Relaxed structures: P-6m2 InSe(0001) on R-3c Al2O3(0001)

4 cells of InSe(0001) on 3 of Al2O3(0001), with [11-20] along [10-10]; the film is strained by +2.2% and +2.2% in the plane and −1.4% along its normal. The learned potential PET-MAD placed the film on the substrate, for up to three pairs of terminations. DFT then relaxed up to 6 Å on each side of the interface, with the rest of the substrate held and the rest of the film rigid, and the same atoms of each slab alone.

The interface (48 Al, 32 In, 72 O and 32 Se atoms), relaxed in r2SCAN+rVV10:
184
Lattice="0 8.2256 0 -7.1236 -4.1128 0 0 0 64" pbc="T T F"
Al -2.374 -1.37 7.744
Al -4.748 2.742 7.744
Al 0.001 2.742 7.744
O -6.32 -2.845 7.937
O -4.053 -1.332 7.936
O -6.249 0.062 7.937
O -1.5 0.062 7.937
O -3.945 1.268 7.937
O -6.427 2.781 7.936
O -1.678 2.781 7.936
O -3.874 4.175 7.937
O -1.571 5.381 7.937
Al -2.374 1.37 8.819
Al -4.749 5.483 8.819
Al 0 5.483 8.819
Al -4.749 0 9.083
Al 0 0 9.083
Al -2.374 4.112 9.083
O -5.489 -1.463 10.083
O -3.112 0.089 10.084
O -5.646 1.371 10.084
O -0.896 1.371 10.084
O -3.115 2.649 10.083
O -5.486 4.202 10.084
O -0.737 4.202 10.084
O -3.271 5.484 10.084
O -0.74 6.762 10.083
Al -4.749 2.741 10.958
Al 0 2.741 10.958
Al -2.374 6.854 10.958
Al -4.749 -2.742 11.415
Al -2.375 1.371 11.415
Al 0 5.484 11.415
O -6.396 -2.631 12.261
O -3.829 -1.371 12.261
O -6.396 -0.111 12.261
O -1.647 -0.111 12.261
O -4.022 1.482 12.261
O -6.203 2.742 12.261
O -1.454 2.742 12.261
O -4.022 4.001 12.261
O -1.647 5.595 12.261
Al -4.749 0 13.099
Al 0 0 13.099
Al -2.374 4.113 13.099
Al -2.374 -1.371 13.581
Al -4.749 2.742 13.581
Al 0 2.742 13.581
O -5.476 -1.259 14.419
O -3.295 0 14.419
O -5.476 1.26 14.419
O -0.727 1.259 14.419
O -3.102 2.853 14.419
O -5.669 4.113 14.419
O -0.92 4.113 14.419
O -3.102 5.372 14.419
O -0.727 6.966 14.419
Al -4.749 -2.742 15.257
Al -2.374 1.371 15.257
Al 0 5.484 15.257
Al -4.749 0 15.74
Al 0 0 15.74
Al -2.374 4.113 15.74
O -6.203 -2.742 16.578
O -4.022 -1.482 16.578
O -6.396 0.111 16.578
O -1.647 0.111 16.578
O -3.829 1.371 16.578
O -6.396 2.63 16.578
O -1.647 2.631 16.578
O -4.022 4.224 16.578
O -1.454 5.484 16.578
Al -2.374 -1.371 17.416
Al -4.749 2.742 17.416
Al 0 2.742 17.416
Al -4.749 -2.742 17.899
Al -2.374 1.371 17.899
Al 0 5.484 17.899
O -5.669 -1.371 18.737
O -3.102 -0.111 18.737
O -5.476 1.482 18.737
O -0.727 1.482 18.737
O -3.295 2.742 18.737
O -5.476 4.001 18.737
O -0.727 4.001 18.737
O -3.102 5.595 18.737
O -0.92 6.855 18.737
Al -4.761 -0.012 19.592
Al -0.005 0.012 19.58
Al -2.357 4.112 19.59
Al -4.746 2.744 19.994
Al -2.377 -1.369 20.058
Al -0.001 2.74 20.057
O -6.381 -2.837 20.903
O -4.025 -1.268 20.922
O -6.215 -0.001 20.902
O -1.466 0.01 20.897
O -6.347 2.825 20.923
O -1.642 2.837 20.909
O -1.644 5.376 20.898
O -4.016 1.32 20.96
O -3.881 4.088 20.962
Al -2.352 1.369 21.938
Al -0.003 5.465 21.908
Al -4.764 -2.716 21.95
Al -4.756 -0.024 22.214
Al -0.001 0.015 22.17
Al -2.362 4.126 22.199
Al -4.737 2.741 22.819
O -5.627 1.309 23.039
O -5.554 4.217 23.04
O -0.693 6.811 22.992
O -5.492 -1.408 23.109
O -3.167 0.078 23.074
O -0.865 1.304 23.067
O -3.053 2.706 23.073
O -0.797 4.22 23.062
O -3.234 5.452 23.073
Al -0.044 2.745 23.433
Al -2.332 6.858 23.404
Se -4.765 0.721 25.975
Se -1.107 2.773 26.008
Se -4.76 4.832 25.962
Se -1.339 6.889 26.046
In -7.101 -3.426 27.198
In -7.11 0.748 27.196
In -3.593 2.777 27.166
In -3.694 -1.34 27.28
In -3.585 -1.335 30.033
In -0.02 0.715 29.997
In -3.565 2.778 29.981
In -0.02 4.841 29.995
Se -4.765 0.723 31.216
Se -1.203 2.78 31.216
Se -4.765 4.836 31.216
Se -1.203 6.893 31.216
Se -3.576 -1.328 34.315
Se -0.014 0.728 34.315
Se -3.576 2.785 34.315
Se -0.014 4.841 34.315
In -5.951 -1.328 35.534
In -2.389 0.729 35.534
In -5.951 2.785 35.534
In -2.389 4.841 35.534
In -5.951 -1.332 38.326
In -2.39 0.724 38.326
In -5.951 2.78 38.326
In -2.39 4.837 38.326
Se -3.577 -1.331 39.547
Se -0.015 0.725 39.547
Se -3.577 2.782 39.547
Se -0.015 4.838 39.547
Se -4.763 0.727 42.646
Se -1.202 2.783 42.646
Se -4.763 4.839 42.646
Se -1.202 6.896 42.646
In -3.576 -1.33 43.865
In -0.015 0.727 43.865
In -3.576 2.783 43.865
In -0.015 4.84 43.865
In -3.577 -1.334 46.657
In -0.016 0.723 46.657
In -3.577 2.779 46.657
In -0.016 4.835 46.657
Se -4.765 0.723 47.879
Se -1.203 2.78 47.879
Se -4.765 4.836 47.879
Se -1.203 6.893 47.879
Se -3.576 -1.328 50.978
Se -0.014 0.728 50.978
Se -3.576 2.785 50.978
Se -0.014 4.841 50.978
In -5.951 -1.328 52.197
In -2.389 0.729 52.197
In -5.951 2.785 52.197
In -2.389 4.841 52.197
In -5.948 -1.33 54.99
In -2.387 0.726 54.99
In -5.948 2.783 54.99
In -2.387 4.839 54.99
Se -3.574 -1.328 56.212
Se -0.012 0.728 56.212
Se -3.574 2.784 56.212
Se -0.012 4.841 56.212

The strained slab of P-6m2 InSe(0001) alone (32 In and 32 Se atoms), relaxed in r2SCAN+rVV10:
64
Lattice="0 8.2256 0 -7.1236 -4.1128 0 0 0 44.8" pbc="T T F"
Se -4.743 0.737 7.284
Se -1.18 2.793 7.284
Se -4.743 4.848 7.284
Se -1.181 6.905 7.282
In -7.118 -3.377 8.505
In -3.556 -1.321 8.504
In -7.118 0.736 8.506
In -3.555 2.792 8.506
In -7.12 -3.375 11.304
In -3.558 -1.319 11.304
In -7.12 0.738 11.305
In -3.558 2.794 11.304
Se -4.745 0.738 12.521
Se -1.184 2.795 12.521
Se -4.745 4.851 12.521
Se -1.184 6.907 12.521
Se -7.118 -3.37 15.62
Se -3.556 -1.313 15.62
Se -7.118 0.743 15.62
Se -3.556 2.8 15.62
In -5.931 -1.313 16.84
In -2.37 0.743 16.84
In -5.931 2.8 16.84
In -2.37 4.856 16.84
In -5.932 -1.317 19.632
In -2.37 0.739 19.632
In -5.932 2.795 19.632
In -2.37 4.852 19.632
Se -7.119 -3.373 20.852
Se -3.557 -1.316 20.852
Se -7.119 0.74 20.852
Se -3.557 2.796 20.852
Se -4.744 0.741 23.951
Se -1.182 2.798 23.951
Se -4.744 4.854 23.951
Se -1.182 6.91 23.951
In -7.119 -3.371 25.17
In -3.557 -1.315 25.17
In -7.119 0.742 25.17
In -3.557 2.798 25.17
In -7.12 -3.375 27.962
In -3.558 -1.319 27.962
In -7.12 0.737 27.962
In -3.558 2.794 27.962
Se -4.745 0.738 29.184
Se -1.184 2.795 29.184
Se -4.745 4.851 29.184
Se -1.184 6.907 29.184
Se -7.118 -3.37 32.283
Se -3.556 -1.313 32.283
Se -7.118 0.743 32.283
Se -3.556 2.8 32.283
In -5.931 -1.313 33.503
In -2.37 0.743 33.503
In -5.931 2.8 33.503
In -2.37 4.856 33.503
In -5.929 -1.315 36.295
In -2.367 0.741 36.295
In -5.929 2.798 36.295
In -2.367 4.854 36.295
Se -7.116 -3.37 37.517
Se -3.554 -1.314 37.517
Se -7.116 0.743 37.517
Se -3.554 2.799 37.517
